Relaxed surfaces of Cd5Te4S (R3m)

Miller indices refer to the conventional cell with roughly a = 4.6 Å, c = 56.2 Å. A slab's termination, or an adsorbate's site, needn't be the most stable one. Unless it was free, the lattice is the bulk crystal's, which may come from another functional.

A (11-20) slab (25 Cd, 5 S and 20 Te atoms), relaxed in r2SCAN+rVV10:
50
Lattice="7.8243 0 0 2.6081 18.4651 0 0 0 23.4147" pbc="T T F"
Te 7.789 7.953 6.835
Te 5.133 11.753 6.831
Te 2.576 4.079 6.865
Te 2.524 15.678 6.91
S 5.321 0.632 7.576
Cd 2.315 6.727 7.641
Cd 7.517 10.591 7.631
Cd 4.846 14.383 7.646
Cd 4.948 3.059 7.784
Cd 10.189 18.174 8.099
Cd 1.503 3.271 9.337
Cd 6.707 7.172 9.303
Cd 4.027 10.887 9.257
Cd 9.206 14.721 9.284
Te 4.019 8.047 9.387
Te 9.208 11.884 9.399
Te 6.718 4.34 9.46
Te 6.535 15.611 9.46
Cd 6.588 18.442 9.612
S 1.458 0.726 9.652
Cd 0.063 0.027 11.707
S 5.348 0.717 11.707
Cd 5.397 3.276 11.707
Te 2.747 4.249 11.707
Cd 2.75 7.088 11.707
Te 7.926 8.086 11.707
Cd 7.92 10.921 11.707
Te 5.218 11.751 11.707
Cd 5.216 14.572 11.707
Te 2.59 15.637 11.707
S 1.458 0.726 13.763
Cd 6.588 18.442 13.802
Te 6.718 4.34 13.955
Te 4.019 8.047 14.028
Te 9.208 11.884 14.015
Te 6.535 15.611 13.955
Cd 1.503 3.271 14.078
Cd 6.707 7.172 14.112
Cd 9.206 14.721 14.131
Cd 4.027 10.887 14.158
Cd 10.189 18.174 15.316
Cd 4.948 3.059 15.631
S 5.321 0.632 15.838
Cd 2.315 6.727 15.774
Cd 7.517 10.591 15.784
Cd 4.846 14.383 15.769
Te 2.576 4.079 16.55
Te 2.524 15.678 16.504
Te 7.789 7.953 16.579
Te 5.133 11.753 16.584

A (0 1 -1 20) slab (25 Cd, 5 S and 20 Te atoms), relaxed in r2SCAN+rVV10 with the first 10 atoms held:
50
Lattice="4.5173 0 0 0 31.9558 0 0 0 23.8811" pbc="T T F"
Cd 0 6.096 11.711
Te 2.259 7.749 11.789
Cd 0 12.567 11.824
S 2.259 1.438 11.903
Te 2.259 14.22 11.903
Cd 0 19.039 11.938
Te 2.259 20.692 12.016
Cd 0 25.51 12.052
Te 2.259 27.16 12.125
Cd 0 0.03 12.17
Te 2.259 14.441 7.018
Te 2.259 20.944 7.107
Te 2.259 27.383 7.199
Te 2.259 1.867 7.291
S 2.259 7.311 7.648
Cd 0 13.074 7.797
Cd 0 19.583 7.892
Cd 0 26.035 8.002
Cd 0 0.508 8.085
Cd 0 6.332 8.24
Cd 2.259 9.192 9.322
Te 0 10.891 9.482
Cd 2.259 15.75 9.493
Te 0 17.443 9.632
Cd 2.259 22.211 9.606
Cd 2.259 28.654 9.699
Cd 2.259 3.042 9.847
S 0 4.381 9.846
Te 0 23.907 9.763
Te 0 30.354 9.865
Te 0 4.469 14.022
Cd 2.259 2.781 14.093
Te 0 10.868 14.07
S 0 30.333 14.123
Te 0 17.353 14.2
Cd 2.259 9.171 14.257
Cd 2.259 29.022 14.276
Cd 2.259 15.673 14.382
Cd 2.259 22.288 14.432
Te 0 24.007 14.438
Cd 0 0.175 15.846
Cd 0 26.47 15.812
Cd 0 6.511 15.865
Cd 0 12.923 15.904
Cd 0 19.472 15.971
S 2.259 27.517 16.302
Te 2.259 1.509 16.616
Te 2.259 7.842 16.715
Te 2.259 14.24 16.778
Te 2.259 20.796 16.812

A (11-20) slab (40 Cd, 8 S and 32 Te atoms), relaxed in r2SCAN+rVV10 with the first 20 atoms held:
80
Lattice="7.8243 0 0 2.6081 18.4651 0 0 0 30.1907" pbc="T T F"
Cd 3.912 0.005 13.966
S 1.304 0.601 13.966
Cd 1.304 3.136 13.966
Te 6.52 4.155 13.966
Cd 6.52 6.967 13.966
Te 3.912 7.987 13.966
Cd 3.912 10.8 13.966
Te 9.128 11.819 13.966
Cd 9.128 14.632 13.966
Te 6.52 15.645 13.966
Cd 0 0.005 16.225
S 5.216 0.601 16.225
Cd 5.216 3.136 16.225
Te 2.608 4.155 16.225
Cd 2.608 6.967 16.225
Te 7.824 7.987 16.225
Cd 7.824 10.8 16.225
Te 5.216 11.819 16.225
Cd 5.216 14.632 16.225
Te 2.608 15.645 16.225
Te 7.678 7.873 6.782
Te 5.062 11.711 6.782
Te 2.436 3.97 6.856
Te 2.48 15.652 6.903
Cd 2.188 6.63 7.621
Cd 7.423 10.51 7.598
S 5.217 0.532 7.741
Cd 4.779 14.324 7.666
Cd 4.793 2.958 7.822
Cd 10.097 18.07 8.24
Cd 6.569 7.088 9.23
Cd 3.929 10.811 9.177
Cd 9.123 14.616 9.218
Cd 1.345 3.157 9.313
Te 3.888 7.97 9.36
Te 9.111 11.787 9.385
Te 6.574 4.261 9.468
Te 6.474 15.531 9.49
S 1.33 0.645 9.821
Cd 6.448 18.352 9.755
Te 7.79 7.982 11.639
Te 5.151 11.72 11.605
Te 2.544 15.565 11.621
Cd 5.213 3.194 11.694
Te 2.586 4.173 11.66
Cd 2.606 7.001 11.688
Cd 7.813 10.808 11.705
Cd 5.169 14.535 11.77
S 5.229 0.646 11.86
Cd 10.363 18.39 11.911
S 1.317 0.646 18.33
Cd 6.451 18.39 18.279
Cd 9.081 14.535 18.421
Cd 1.301 3.194 18.497
Te 6.498 4.173 18.531
Cd 6.519 7.001 18.502
Cd 3.901 10.808 18.486
Te 3.878 7.982 18.552
Te 9.063 11.72 18.585
Te 6.456 15.565 18.569
S 5.242 0.645 20.37
Cd 10.36 18.352 20.435
Te 2.662 4.261 20.722
Te 2.562 15.531 20.701
Te 7.801 7.97 20.83
Te 5.199 11.787 20.806
Cd 5.257 3.157 20.877
Cd 2.657 7.088 20.96
Cd 7.841 10.811 21.013
Cd 5.211 14.616 20.972
Cd 6.185 18.07 21.951
S 1.305 0.532 22.449
Cd 0.881 2.958 22.368
Cd 8.691 14.324 22.525
Cd 6.1 6.63 22.57
Cd 3.511 10.51 22.592
Te 6.348 3.97 23.335
Te 6.392 15.652 23.288
Te 3.766 7.873 23.408
Te 8.974 11.711 23.409
